Relaxed point defects in GeSi2ZnLi6Te2Se8 (P21)

Each is one defect in a periodic cell, named by the atoms that it adds and removes. Nearby atoms may have rearranged, and its site needn't be the most stable one. Unless it was free, the lattice is the bulk crystal's, which may come from another functional.

One interstitial Si atom (Ge4Li24Se32Si9Te8Zn4, charge +4), loosely relaxed in r2SCAN+rVV10:
81
Lattice="3.4449 6.643 -10.4202 3.4449 -6.643 -10.4202 -13.8463 0 -0.0208" pbc="T T T"
Se -6.186 0.392 -19.913
Se 0.591 0.258 -19.702
Ge -7.504 0.98 -18.142
Te 3.973 -0.089 -17.943
Se -2.788 0.044 -17.579
Zn -0.471 0.894 -17.521
Li -6.44 -2.732 -15.911
Te -6.4 0.161 -15.899
Si -3.908 0.931 -15.832
Se 0.548 -0.161 -15.569
Si 0.424 -2.429 -15.546
Li 2.91 0.493 -15.413
Te 2.859 -3.235 -15.322
Te 2.77 3.261 -15.246
Zn -3.094 -2.391 -13.882
Se -3.265 0.069 -13.839
Li -0.85 0.784 -13.75
Zn -3.116 4.204 -13.828
Se -0.723 -3.157 -13.747
Se -0.774 3.358 -13.702
Te -7.515 -3.21 -13.353
Te -7.463 3.357 -13.433
Li -7.547 0.596 -13.291
Ge 3.955 -2.123 -13.206
Se 3.853 0.159 -13.167
Ge 3.975 4.352 -13.172
Li 0.603 -4.108 -11.887
Se -4.031 -3.152 -11.76
Se -4.062 3.497 -11.672
Li 0.431 4.132 -11.645
Li -4.068 -5.714 -11.547
Li -4.04 0.957 -11.475
Si -6.193 4.276 -11.364
Se 2.913 -3.289 -11.319
Si -6.117 -2.318 -11.338
Se -6.282 -0.102 -11.317
Li 2.569 1.142 -11.2
Se 2.884 3.652 -11.24
Se 0.412 -0.401 -10.895
Si 1.89 -1.942 -9.753
Se -0.473 -3.412 -9.653
Se -0.609 2.983 -9.667
Si -0.702 -5.727 -9.526
Li -2.935 -2.482 -9.491
Se -7.074 3.351 -9.529
Li -2.85 4.224 -9.465
Li -9.201 -3.49 -9.437
Se -6.773 -3.288 -9.44
Se -10.206 -0.336 -9.354
Li -7.446 0.874 -9.402
Li -9.346 4.376 -9.408
Li -7.133 -5.769 -9.303
Si -0.768 0.807 -9.275
Se -2.903 0.062 -9.232
Se -11.189 -3.196 -7.702
Se -10.879 3.185 -7.639
Li 0.556 3.708 -7.605
Ge -11.027 0.896 -7.452
Li 0.13 -2.768 -7.293
Li -6.072 4.108 -7.347
Li -6.003 -2.382 -7.249
Se -6.353 0.14 -7.237
Se -3.635 -3.309 -7.072
Te 0.351 0.042 -7.1
Zn -3.981 0.858 -7.118
Se -3.643 3.32 -7.106
Se -7.462 -3.442 -5.469
Li -9.829 -2.708 -5.515
Si -7.389 0.94 -5.39
Se -7.491 3.212 -5.442
Te -9.801 0.03 -5.328
Se -3.042 -0.204 -5.107
Si -3.059 -2.479 -5.05
Li -0.819 0.69 -4.697
Se -6.709 0.033 -3.437
Li -4.401 0.879 -3.312
Se 0.479 0.028 -2.814
Li -11.009 0.643 -2.848
Se -3.362 0.08 -1.043
Se -9.739 -0.141 -0.928
Li -0.886 -0.365 -0.739

One interstitial Si atom (Ge4Li24Se32Si9Te8Zn4, charge +3, atomic moments summing to 0.6 μB), loosely relaxed in r2SCAN+rVV10:
81
Lattice="3.4449 6.643 -10.4202 3.4449 -6.643 -10.4202 -13.8463 0 -0.0208" pbc="T T T"
Se -6.195 0.308 -19.862
Se 0.562 0.157 -19.644
Ge -7.418 0.994 -18.027
Te 4.003 -0.038 -17.915
Se -2.796 0.026 -17.55
Zn -0.482 0.864 -17.497
Li -6.418 -2.794 -15.82
Te -6.333 0.021 -15.82
Si -3.895 0.875 -15.767
Se -4.007 3.145 -15.814
Si 0.414 -2.457 -15.534
Se 0.551 -0.187 -15.543
Li 2.895 0.539 -15.462
Te 2.804 3.315 -15.362
Te 2.836 -3.289 -15.342
Zn -3.085 -2.432 -13.818
Se -3.171 0.032 -13.791
Zn -3.07 4.159 -13.798
Se -0.719 -3.197 -13.728
Se -0.715 3.348 -13.69
Li -0.748 0.751 -13.64
Te -7.483 3.358 -13.426
Te -7.559 -3.281 -13.314
Se 3.911 0.137 -13.271
Li -7.504 0.589 -13.32
Ge 3.928 -2.156 -13.23
Ge 3.941 4.358 -13.214
Li 0.525 -4.038 -11.75
Se -4.072 -3.201 -11.711
Se -4.08 3.466 -11.655
Li 0.385 4.199 -11.613
Li -4.041 -5.773 -11.504
Li -4.057 0.919 -11.503
Li 2.566 1.208 -11.407
Si -6.21 4.26 -11.353
Se 2.802 -3.079 -11.3
Si -6.162 -2.362 -11.321
Se -6.289 -0.14 -11.329
Se 2.84 3.675 -11.284
Se 0.33 -0.177 -11.128
Si 1.894 -1.502 -9.837
Li -9.315 -3.707 -9.57
Se -0.617 -3.448 -9.576
Se -0.629 3.11 -9.599
Si -0.767 -5.701 -9.485
Se -10.106 -0.068 -9.485
Se -7.103 3.332 -9.524
Se -6.898 -3.285 -9.431
Li -2.957 -2.48 -9.446
Li -7.443 0.838 -9.408
Si -0.772 0.912 -9.382
Li -2.908 4.198 -9.43
Li -9.393 4.347 -9.422
Li -7.157 -5.791 -9.283
Se -2.887 0.105 -9.264
Se -10.926 -3.291 -7.596
Se -10.882 3.305 -7.577
Ge -10.981 1.009 -7.524
Li 0.544 3.808 -7.532
Li 0.474 -2.834 -7.422
Te 0.423 0.034 -7.276
Li -6.122 4.104 -7.333
Li -6.097 -2.421 -7.235
Se -6.345 0.118 -7.233
Se -3.73 -3.325 -7.059
Zn -3.974 0.847 -7.132
Se -3.706 3.311 -7.086
Li -9.801 -2.738 -5.465
Te -9.798 0.026 -5.404
Si -7.377 0.907 -5.378
Se -7.476 3.178 -5.398
Si -3.058 -2.482 -5.078
Se -3.031 -0.205 -5.121
Li -0.748 0.597 -4.825
Se -6.694 -0.008 -3.43
Li -4.37 0.852 -3.286
Li -11.005 0.573 -2.879
Se 0.462 0.036 -2.837
Se -3.384 0.111 -1.002
Se -9.743 -0.155 -0.923
Li -0.902 -0.308 -0.735

One interstitial Ge atom (Ge5Li24Se32Si8Te8Zn4, charge +4), loosely relaxed in r2SCAN+rVV10:
81
Lattice="3.4449 6.643 -10.4202 3.4449 -6.643 -10.4202 -13.8463 0 -0.0208" pbc="T T T"
Se -6.192 0.322 -19.978
Se 0.575 0.237 -19.702
Ge -7.399 0.989 -18.178
Te 4.002 0.037 -17.964
Se -2.799 0.055 -17.61
Zn -0.476 0.858 -17.512
Te -6.371 0.132 -15.919
Li -6.396 -2.731 -15.847
Si -3.897 0.905 -15.83
Se 0.568 -0.205 -15.579
Si 0.431 -2.472 -15.534
Li 2.915 0.482 -15.416
Te 2.842 -3.345 -15.317
Te 2.777 3.274 -15.234
Zn -3.07 -2.417 -13.848
Se -3.232 0.044 -13.844
Zn -3.121 4.162 -13.811
Se -0.684 -3.134 -13.684
Li -0.778 0.674 -13.665
Se -0.785 3.303 -13.695
Te -7.497 3.327 -13.401
Te -7.512 -3.265 -13.33
Li -7.584 0.546 -13.334
Ge 3.93 -2.259 -13.168
Se 3.838 0.034 -13.194
Ge 3.969 4.351 -13.168
Li 0.728 -4.129 -11.86
Se -4.034 -3.173 -11.732
Se -4.078 3.471 -11.648
Li 0.358 4.145 -11.625
Li -4.076 -5.74 -11.542
Li -4.045 0.934 -11.518
Se -6.285 -0.112 -11.364
Si -6.124 -2.331 -11.332
Li 2.528 1.193 -11.349
Se 2.828 3.67 -11.256
Si -6.213 4.248 -11.34
Se 3.019 -3.245 -11.159
Se 0.302 -0.171 -11.112
Se -0.588 -3.408 -9.738
Ge 1.735 -1.729 -9.69
Si -0.735 -5.711 -9.576
Se -0.62 3.1 -9.551
Li -2.977 -2.45 -9.464
Se -7.124 3.333 -9.513
Se -6.804 -3.256 -9.422
Se -10.146 -0.095 -9.449
Li -7.411 0.848 -9.416
Si -0.801 0.903 -9.38
Li -2.903 4.222 -9.436
Li -9.416 4.348 -9.397
Li -7.222 -5.709 -9.315
Li -9.146 -2.569 -9.179
Se -2.912 0.102 -9.249
Se -11.115 -3.255 -7.608
Se -10.914 3.276 -7.552
Ge -10.949 0.983 -7.472
Li 0.528 3.847 -7.486
Li 0.198 -3.288 -7.364
Te 0.47 -0.108 -7.355
Li -6.11 4.117 -7.341
Li -5.96 -2.421 -7.22
Se -6.343 0.107 -7.231
Se -3.607 -3.345 -7.06
Zn -3.975 0.836 -7.107
Se -3.695 3.294 -7.08
Se -7.454 -3.464 -5.46
Li -9.829 -2.754 -5.46
Te -9.793 0.02 -5.374
Si -7.377 0.902 -5.379
Se -7.462 3.174 -5.413
Se -3.047 -0.231 -5.088
Si -3.065 -2.509 -5.029
Li -0.737 0.501 -4.871
Se -6.702 -0.004 -3.425
Li -4.402 0.919 -3.305
Se 0.489 0.021 -2.869
Li -10.98 0.59 -2.851
Se -3.375 0.083 -1.074
Se -9.745 -0.168 -0.896
Li -0.904 -0.352 -0.799

One interstitial Ge atom (Ge5Li24Se32Si8Te8Zn4, charge +2), loosely relaxed in r2SCAN+rVV10:
81
Lattice="3.4449 6.643 -10.4202 3.4449 -6.643 -10.4202 -13.8463 0 -0.0208" pbc="T T T"
Se -6.262 0.188 -19.898
Se 0.587 0.148 -19.631
Ge -7.38 0.916 -18.046
Te 4.016 -0.038 -17.886
Se -2.804 0.044 -17.587
Zn -0.469 0.834 -17.492
Li -6.406 -2.815 -15.824
Te -6.302 -0.015 -15.83
Si -3.882 0.841 -15.766
Se -3.988 3.115 -15.783
Si 0.421 -2.498 -15.563
Se 0.518 -0.229 -15.513
Te 2.846 -3.345 -15.402
Li 2.871 0.486 -15.438
Te 2.787 3.26 -15.28
Zn -3.082 -2.458 -13.863
Se -0.759 -3.333 -13.827
Se -3.132 0.002 -13.797
Zn -3.06 4.148 -13.762
Li -0.722 0.809 -13.569
Se -0.699 3.398 -13.62
Te -7.499 3.325 -13.377
Te -7.515 -3.349 -13.348
Se 3.943 0.005 -13.301
Li -7.496 0.554 -13.334
Ge 3.934 -2.297 -13.236
Ge 3.913 4.288 -13.119
Se -4.034 -3.212 -11.721
Li 0.23 -2.788 -11.672
Se -4.073 3.419 -11.636
Li -4.004 -5.784 -11.485
Li -4.055 0.865 -11.503
Li 0.488 4.269 -11.528
Se 2.804 -3.235 -11.382
Li 2.609 1.047 -11.422
Li 2.582 -5.916 -11.327
Si -6.147 -2.404 -11.345
Se -6.296 -0.182 -11.333
Se 0.252 -0.121 -11.25
Si -6.2 4.223 -11.322
Se 2.845 3.516 -11.243
Ge 1.819 -1.645 -9.581
Se -0.654 3.087 -9.62
Si -0.728 -5.718 -9.476
Se -9.942 -0.048 -9.468
Si -0.796 0.882 -9.467
Se -7.105 3.316 -9.492
Se -0.655 -3.46 -9.419
Se -6.864 -3.337 -9.447
Li -9.286 -2.839 -9.433
Li -2.997 -2.516 -9.398
Li -7.441 0.83 -9.388
Li -2.894 4.203 -9.444
Li -9.454 4.277 -9.423
Li -7.314 -5.803 -9.314
Se -2.91 0.067 -9.265
Se -10.886 3.266 -7.552
Li 0.551 3.798 -7.584
Se -10.898 -3.375 -7.498
Ge -10.898 0.965 -7.55
Li 0.483 -2.91 -7.264
Te 0.455 0.045 -7.335
Li -6.121 4.12 -7.329
Li -6.105 -2.454 -7.227
Se -6.303 0.086 -7.223
Zn -3.939 0.833 -7.124
Se -3.714 3.301 -7.123
Se -3.752 -3.351 -7.012
Li -9.785 -2.787 -5.384
Te -9.774 -0.019 -5.404
Si -7.364 0.861 -5.376
Se -7.483 3.133 -5.428
Se -2.997 -0.228 -5.11
Si -3.05 -2.505 -5.043
Li -0.699 0.545 -4.842
Se -6.657 -0.015 -3.414
Li -4.282 0.765 -3.187
Se 0.523 -0.038 -2.865
Li -10.938 0.49 -2.856
Se -9.693 -0.191 -0.871
Se -3.309 0.13 -0.95

One interstitial Ge atom (Ge5Li24Se32Si8Te8Zn4, charge +3, atomic moments summing to 0.6 μB), loosely relaxed in r2SCAN+rVV10:
81
Lattice="3.4449 6.643 -10.4202 3.4449 -6.643 -10.4202 -13.8463 0 -0.0208" pbc="T T T"
Se -6.208 0.272 -19.915
Se 0.563 0.18 -19.675
Ge -7.389 0.981 -18.104
Te 4.012 0.015 -17.94
Se -2.806 0.059 -17.601
Zn -0.478 0.855 -17.511
Te -6.343 0.061 -15.868
Se -4.011 3.155 -15.852
Li -6.379 -2.757 -15.846
Si -3.897 0.879 -15.799
Se 0.548 -0.207 -15.56
Si 0.426 -2.478 -15.526
Li 2.897 0.488 -15.442
Te 2.846 -3.329 -15.337
Te 2.785 3.276 -15.294
Zn -3.064 -2.432 -13.815
Se -3.179 0.036 -13.821
Zn -3.11 4.161 -13.808
Se -0.682 -3.167 -13.681
Se -0.763 3.331 -13.7
Li -0.739 0.721 -13.623
Te -7.506 3.328 -13.394
Te -7.505 -3.271 -13.346
Li -7.546 0.549 -13.334
Ge 3.943 -2.252 -13.193
Se 3.878 0.046 -13.248
Ge 3.939 4.333 -13.186
Li 0.699 -4.11 -11.795
Se -4.044 -3.182 -11.702
Se -4.084 3.463 -11.656
Li 0.365 4.15 -11.613
Li -4.059 -5.754 -11.521
Li -4.057 0.917 -11.518
Li 2.528 1.161 -11.404
Si -6.143 -2.347 -11.333
Se -6.294 -0.126 -11.34
Se 2.824 3.643 -11.269
Si -6.215 4.254 -11.342
Se 3.014 -3.241 -11.226
Se 0.25 -0.112 -11.197
Ge 1.739 -1.664 -9.754
Se -0.619 -3.45 -9.688
Se -0.641 3.137 -9.555
Si -0.753 -5.724 -9.534
Li -2.953 -2.443 -9.453
Se -10.072 -0.035 -9.484
Se -7.101 3.339 -9.505
Se -6.858 -3.276 -9.437
Li -7.475 0.854 -9.415
Si -0.8 0.932 -9.429
Li -2.928 4.2 -9.424
Li -9.419 4.328 -9.399
Li -7.255 -5.735 -9.324
Se -2.913 0.121 -9.262
Li -9.21 -2.584 -9.242
Se -11.017 -3.298 -7.551
Se -10.901 3.291 -7.554
Ge -10.937 0.992 -7.52
Li 0.539 3.843 -7.498
Li 0.328 -3.092 -7.395
Te 0.456 -0.032 -7.367
Li -6.124 4.135 -7.324
Li -6.023 -2.429 -7.236
Se -6.343 0.11 -7.239
Se -3.664 -3.336 -7.068
Zn -3.974 0.84 -7.119
Se -3.723 3.301 -7.071
Li -9.824 -2.764 -5.429
Te -9.798 0.014 -5.395
Si -7.377 0.893 -5.381
Se -7.452 3.166 -5.393
Si -3.06 -2.501 -5.056
Se -3.026 -0.224 -5.111
Li -0.714 0.527 -4.878
Se -6.69 -0.005 -3.426
Li -4.37 0.884 -3.293
Li -11.005 0.58 -2.866
Se 0.461 0.008 -2.848
Se -3.379 0.075 -1.037
Se -9.744 -0.162 -0.914
Li -0.909 -0.356 -0.752

One interstitial Ge atom (Ge5Li24Se32Si8Te8Zn4, charge +1, atomic moments summing to 0.6 μB), loosely relaxed in r2SCAN+rVV10:
81
Lattice="3.4449 6.643 -10.4202 3.4449 -6.643 -10.4202 -13.8463 0 -0.0208" pbc="T T T"
Se -6.266 0.195 -19.891
Se 0.592 0.146 -19.639
Ge -7.384 0.919 -18.03
Te 4.028 -0.053 -17.872
Se -2.829 0.061 -17.596
Zn -0.479 0.835 -17.51
Li -6.406 -2.827 -15.791
Te -6.305 -0.019 -15.811
Si -3.886 0.839 -15.755
Se -3.987 3.116 -15.759
Si 0.389 -2.518 -15.667
Se 0.497 -0.238 -15.553
Li 2.857 0.461 -15.422
Te 2.779 3.261 -15.3
Se -0.725 -3.335 -13.864
Zn -3.036 -2.486 -13.821
Se -3.11 -0.011 -13.803
Zn -3.055 4.151 -13.739
Li -0.69 0.795 -13.568
Se -0.69 3.404 -13.623
Te -7.511 3.315 -13.378
Te -7.339 -3.381 -13.303
Ge 3.966 -2.291 -13.31
Se 3.942 0.072 -13.299
Li -7.51 0.523 -13.287
Ge 3.894 4.287 -13.126
Li 0.238 -2.812 -11.68
Se -3.89 -3.178 -11.626
Se -4.086 3.408 -11.623
Li -3.998 -5.75 -11.486
Li -4.022 0.855 -11.513
Li 0.477 4.275 -11.518
Se 2.768 -3.208 -11.362
Li 2.622 1.028 -11.421
Li 2.586 -5.831 -11.314
Si -6.049 -2.434 -11.349
Se -6.237 -0.203 -11.319
Se 2.823 3.506 -11.253
Si -6.216 4.215 -11.325
Se 0.249 -0.129 -11.237
Ge 1.838 -1.707 -9.576
Se -0.682 3.091 -9.626
Si -0.717 -5.723 -9.457
Li -9.268 -2.906 -9.515
Se -9.926 -0.069 -9.465
Si -0.784 0.88 -9.459
Se -7.163 3.297 -9.522
Se -0.629 -3.467 -9.383
Se -6.819 -3.342 -9.448
Li -7.439 0.798 -9.408
Li -2.925 4.19 -9.414
Li -9.495 4.283 -9.442
Li -7.32 -5.784 -9.327
Li -2.937 -2.483 -9.324
Se -2.904 0.079 -9.254
Ge -10.892 0.937 -7.553
Li 0.564 3.774 -7.611
Se -10.87 -3.371 -7.492
Se -10.862 3.245 -7.539
Li 0.517 -2.813 -7.254
Te 0.454 0.063 -7.314
Li -6.285 4.152 -7.342
Li -6.131 -2.456 -7.225
Se -6.332 0.079 -7.214
Se -3.92 3.337 -7.19
Zn -3.975 0.872 -7.147
Se -3.781 -3.343 -7.01
Li -9.781 -2.792 -5.37
Te -9.784 -0.032 -5.391
Si -7.377 0.853 -5.357
Se -7.489 3.122 -5.376
Te -0.712 3.277 -5.176
Si -3.055 -2.486 -5.053
Se -3.011 -0.209 -5.136
Li -0.72 0.585 -4.841
Se -6.644 -0.015 -3.398
Li -4.262 0.779 -3.185
Se 0.51 -0.035 -2.862
Li -10.941 0.521 -2.827
Se -9.681 -0.2 -0.859
Se -3.297 0.137 -0.939

Se in place of one Li atom (Ge4Li23Se33Si8Te8Zn4, charge +1), loosely relaxed in r2SCAN+rVV10:
80
Lattice="3.4449 6.643 -10.4202 3.4449 -6.643 -10.4202 -13.8463 0 -0.0208" pbc="T T T"
Se -6.323 0.078 -19.949
Se 0.572 0.112 -19.665
Ge -7.386 0.94 -18.109
Te 4.003 -0.005 -17.912
Se -2.833 0.089 -17.658
Zn -0.47 0.812 -17.536
Te -6.311 -0.034 -15.889
Li -6.339 -2.806 -15.808
Si -3.905 0.831 -15.805
Se -3.998 3.11 -15.773
Se 0.514 -0.243 -15.556
Si 0.416 -2.522 -15.518
Li 2.875 0.423 -15.461
Te 2.786 3.219 -15.385
Se -3.139 -0.029 -13.854
Zn -3.027 -2.508 -13.767
Zn -3.037 4.142 -13.771
Se -0.663 -3.238 -13.658
Li -0.774 0.839 -13.685
Se -0.675 3.384 -13.652
Te -7.454 -3.442 -13.416
Se 4.008 -0.172 -13.435
Li -7.503 0.431 -13.41
Te -7.508 3.229 -13.358
Ge 3.948 -2.449 -13.3
Ge 3.93 4.201 -13.254
Se -4.073 3.403 -11.651
Se -4.057 -3.231 -11.64
Li -3.999 -5.804 -11.508
Se 2.849 -3.284 -11.456
Li 0.513 -2.501 -11.509
Li -4.006 0.82 -11.526
Li 0.324 4.214 -11.468
Li 2.574 -5.794 -11.389
Si -6.198 -2.437 -11.383
Se -6.263 -0.203 -11.414
Se -0.035 0.02 -11.385
Si -6.192 4.225 -11.345
Se 2.83 3.633 -11.206
Se 2.346 1.26 -10.811
Li -9.54 -2.603 -9.6
Si -0.742 -5.715 -9.53
Se -0.669 -3.482 -9.527
Se -7.091 -3.264 -9.51
Se -9.75 0.126 -9.457
Si -0.842 0.935 -9.473
Se -0.748 3.158 -9.486
Se -7.052 3.346 -9.479
Li -7.41 -5.759 -9.406
Li -2.949 -2.507 -9.376
Li -7.283 0.882 -9.442
Li -3.015 4.176 -9.362
Li -9.401 4.237 -9.274
Se -2.938 0.082 -9.212
Se -10.846 -3.38 -7.569
Li 0.597 -2.889 -7.514
Te 0.548 -0.065 -7.509
Ge -10.883 0.953 -7.545
Se -10.903 3.261 -7.48
Li 0.552 3.865 -7.526
Li -6.181 -2.509 -7.298
Li -6.182 4.182 -7.274
Se -6.324 0.051 -7.219
Zn -3.972 0.817 -7.085
Se -3.795 -3.352 -7.037
Se -3.84 3.283 -7.039
Li -9.821 -2.882 -5.419
Te -9.768 -0.079 -5.414
Si -7.362 0.826 -5.358
Se -7.437 3.098 -5.356
Si -3.053 -2.5 -5.082
Se -2.963 -0.228 -5.104
Te -0.634 3.209 -5.07
Li -0.596 0.442 -5.045
Se -6.578 -0.026 -3.417
Li -4.201 0.852 -3.156
Se 0.448 -0.129 -2.909
Li -11.009 0.45 -2.899
Se -3.296 0.049 -0.961
Se -9.708 -0.194 -0.941

Se in place of one Li atom (Ge4Li23Se33Si8Te8Zn4, charge +3), loosely relaxed in r2SCAN+rVV10:
80
Lattice="3.4449 6.643 -10.4202 3.4449 -6.643 -10.4202 -13.8463 0 -0.0208" pbc="T T T"
Se -6.431 0.023 -19.967
Se 0.524 0.117 -19.613
Ge -7.444 0.889 -18.092
Te 3.936 -0.003 -17.845
Se -2.857 0.091 -17.627
Zn -0.506 0.842 -17.496
Li -6.395 -2.833 -15.864
Te -6.331 -0.062 -15.891
Si -3.918 0.842 -15.78
Se -4.005 3.116 -15.76
Si 0.359 -2.487 -15.466
Se 0.442 -0.214 -15.478
Te 2.793 -3.345 -15.39
Li 2.771 0.503 -15.419
Te 2.79 3.254 -15.382
Zn -3.087 -2.475 -13.781
Se -3.202 -0.01 -13.806
Zn -3.038 4.175 -13.781
Se -0.73 -3.248 -13.642
Li -0.84 0.87 -13.606
Se -0.677 3.413 -13.631
Te -7.483 -3.393 -13.381
Li -7.332 0.553 -13.377
Te -7.437 3.306 -13.381
Se 4.065 -0.139 -13.347
Ge 3.992 4.228 -13.287
Ge 3.906 -2.584 -13.163
Se -4.08 -3.222 -11.65
Se -4.05 3.45 -11.654
Li -3.997 -5.79 -11.47
Li 0.395 -2.539 -11.5
Li -4.068 0.879 -11.498
Li 0.424 4.178 -11.478
Se 2.757 0.889 -11.372
Li 2.451 -5.773 -11.346
Se 2.771 -3.217 -11.306
Si -6.197 -2.436 -11.314
Se -6.307 -0.206 -11.323
Se 0.099 0.031 -11.312
Si -6.15 4.289 -11.321
Se 2.957 3.465 -11.236
Si -0.796 -5.732 -9.494
Se -0.699 -3.499 -9.499
Se -7.064 -3.319 -9.464
Li -9.477 -2.725 -9.505
Se -0.679 3.177 -9.497
Se -6.981 3.373 -9.462
Li -7.477 -5.823 -9.382
Li -2.97 -2.514 -9.369
Se -9.794 0.062 -9.447
Li -7.297 0.937 -9.394
Si -0.8 0.972 -9.418
Li -2.975 4.199 -9.376
Se -2.883 0.094 -9.257
Li -9.306 4.233 -9.254
Se -10.881 -3.431 -7.568
Ge -10.991 1.005 -7.551
Se -10.957 3.296 -7.575
Li 0.578 -2.903 -7.508
Li 0.501 3.9 -7.482
Te 0.49 -0.056 -7.435
Li -6.166 -2.498 -7.264
Se -6.282 0.073 -7.241
Li -6.116 4.198 -7.246
Zn -3.929 0.83 -7.097
Se -3.778 -3.333 -7.012
Se -3.757 3.298 -7.024
Li -9.812 -2.888 -5.471
Te -9.751 -0.07 -5.535
Si -7.337 0.867 -5.401
Se -7.471 3.132 -5.386
Si -3.071 -2.466 -5.059
Se -2.975 -0.195 -5.086
Li -0.62 0.496 -4.933
Se -6.661 -0.003 -3.437
Li -4.265 0.825 -3.134
Li -10.987 0.423 -2.942
Se 0.442 -0.114 -2.808
Se -9.72 -0.139 -0.929
Se -3.365 0.007 -0.923

Se in place of one Li atom (Ge4Li23Se33Si8Te8Zn4, charge -1), relaxed in r2SCAN+rVV10:
80
Lattice="3.4449 6.643 -10.4202 3.4449 -6.643 -10.4202 -13.8463 0 -0.0208" pbc="T T T"
Se -6.245 0.031 -19.996
Se 0.618 0.093 -19.683
Ge -7.307 0.895 -18.16
Te 4.037 -0.026 -17.977
Se -2.75 0.134 -17.67
Zn -0.399 0.84 -17.566
Te -6.178 -0.079 -15.977
Li -6.429 -2.833 -15.769
Si -3.825 0.896 -15.824
Se -3.97 3.17 -15.764
Se 0.55 -0.209 -15.57
Si 0.415 -2.481 -15.513
Li 2.999 0.381 -15.482
Te 2.802 -3.41 -15.425
Te 2.832 3.178 -15.402
Se -8.606 0.169 -14.462
Se -3.094 0.028 -13.855
Zn -3.041 -2.452 -13.757
Se -0.646 3.377 -13.667
Zn -2.998 4.157 -13.739
Se -0.667 -3.194 -13.649
Li -0.687 0.806 -13.578
Te -7.56 -3.338 -13.334
Te -7.452 3.108 -13.217
Ge 3.985 4.171 -13.199
Ge 3.749 -2.644 -13.054
Se 3.363 -0.327 -13.035
Se -4.104 -3.17 -11.644
Se -4.049 3.449 -11.624
Li -3.931 -5.749 -11.508
Li 0.489 -2.451 -11.454
Se -6.372 -0.119 -11.489
Li -4.1 0.852 -11.523
Li 0.429 4.147 -11.47
Si -6.231 -2.302 -11.326
Se 0.184 0.058 -11.315
Se 2.824 3.488 -11.327
Si -6.189 4.304 -11.335
Se 2.716 -3.539 -11.232
Li 2.536 1.032 -11.054
Si -0.692 -5.749 -9.584
Se -0.689 -3.51 -9.534
Se -7.104 -3.22 -9.481
Li -9.577 -2.517 -9.497
Li -7.378 0.921 -9.46
Si -0.743 0.9 -9.464
Li -7.376 -5.716 -9.404
Li -2.95 -2.48 -9.386
Se -9.74 0.036 -9.435
Se -0.651 3.132 -9.43
Se -7.006 3.427 -9.434
Li -9.471 4.131 -9.439
Li -2.931 4.151 -9.367
Se -2.889 0.11 -9.237
Ge -10.816 0.871 -7.59
Se -10.814 -3.429 -7.5
Li 0.614 -2.942 -7.515
Se -10.852 3.194 -7.498
Li 0.634 3.851 -7.465
Te 0.555 -0.111 -7.446
Li -6.166 -2.448 -7.296
Se -6.301 0.11 -7.222
Li -6.192 4.218 -7.226
Zn -3.934 0.824 -7.106
Se -3.78 -3.325 -7.036
Se -3.83 3.306 -7.027
Li -9.855 -2.979 -5.279
Te -9.746 -0.102 -5.349
Si -7.356 0.837 -5.349
Se -7.482 3.118 -5.315
Si -2.985 -2.503 -5.078
Se -2.936 -0.22 -5.121
Li -0.583 0.464 -5.042
Se -6.532 0.001 -3.417
Li -4.176 0.896 -3.21
Se 0.554 -0.149 -2.993
Li -10.953 0.54 -2.853
Se -3.348 -0.005 -1.049
Li -0.854 0.576 -1.022
Se -9.629 -0.101 -0.91

Se in place of one Li atom (Ge4Li23Se33Si8Te8Zn4, charge -3), loosely relaxed in r2SCAN+rVV10:
80
Lattice="3.4449 6.643 -10.4202 3.4449 -6.643 -10.4202 -13.8463 0 -0.0208" pbc="T T T"
Se -6.283 -0.065 -19.878
Se 0.594 0.115 -19.644
Ge -7.294 0.929 -18.071
Te 4.051 -0.008 -17.909
Se -2.913 0.119 -17.63
Zn -0.539 0.894 -17.574
Si -3.972 0.855 -15.76
Li -6.413 -2.738 -15.721
Si 0.326 -2.472 -15.714
Te -6.404 0.068 -15.718
Se -3.976 3.138 -15.712
Se 0.453 -0.173 -15.632
Li 2.862 0.534 -15.499
Te 2.816 3.28 -15.537
Se -0.63 -3.181 -13.753
Se -3.121 -0.015 -13.841
Zn -2.999 -2.511 -13.693
Se -0.627 3.397 -13.714
Zn -2.986 4.167 -13.718
Se 3.447 -0.876 -13.567
Li -0.725 0.822 -13.61
Te -7.486 3.176 -13.343
Ge 3.79 -3.448 -13.238
Te -7.295 -3.226 -13.227
Ge 3.963 4.549 -13.248
Se -8.576 -0.188 -12.326
Li 2.744 0.877 -11.612
Se -4.02 3.483 -11.589
Li -3.958 -5.815 -11.5
Se -3.859 -3.241 -11.507
Li 0.539 -2.404 -11.547
Li -3.806 0.946 -11.544
Se 2.836 3.43 -11.486
Li 0.504 4.152 -11.514
Se 0.217 0.101 -11.381
Si -6.221 4.228 -11.431
Li 2.601 -5.908 -11.297
Se 2.713 -3.44 -11.151
Si -5.992 -2.38 -11.229
Se -5.892 -0.169 -11.013
Li -9.43 -2.4 -9.695
Se -9.728 0.132 -9.633
Si -0.715 -5.708 -9.516
Se -0.627 -3.48 -9.52
Se -7.013 -3.316 -9.456
Si -0.659 0.949 -9.5
Se -0.676 3.187 -9.542
Se -7.117 3.392 -9.546
Li -9.621 4.012 -9.518
Li -7.432 -5.78 -9.445
Li -7.405 0.921 -9.393
Li -2.849 -2.412 -9.29
Li -2.956 4.167 -9.316
Se -2.799 0.157 -9.241
Ge -10.75 0.9 -7.659
Se -10.714 -3.384 -7.557
Li 0.707 -2.85 -7.556
Li 0.66 3.864 -7.609
Te 0.597 -0.068 -7.497
Se -10.832 3.245 -7.434
Li -6.281 -2.413 -7.276
Li -6.504 4.227 -7.291
Se -6.34 0.134 -7.188
Zn -3.961 0.917 -7.17
Se -4.162 3.4 -7.162
Se -3.916 -3.282 -7.097
Te -0.886 3.168 -5.456
Li -9.815 -2.899 -5.311
Te -9.753 -0.1 -5.316
Si -7.39 0.832 -5.294
Si -3.005 -2.501 -5.169
Se -2.984 -0.213 -5.186
Li -0.643 0.486 -5.16
Se -7.505 3.116 -5.235
Se -6.476 0.012 -3.384
Li -4.097 0.906 -3.184
Se 0.519 0.578 -3.034
Li -10.876 0.691 -2.895
Se -3.332 0.006 -0.954
Se -9.671 -0.17 -0.942
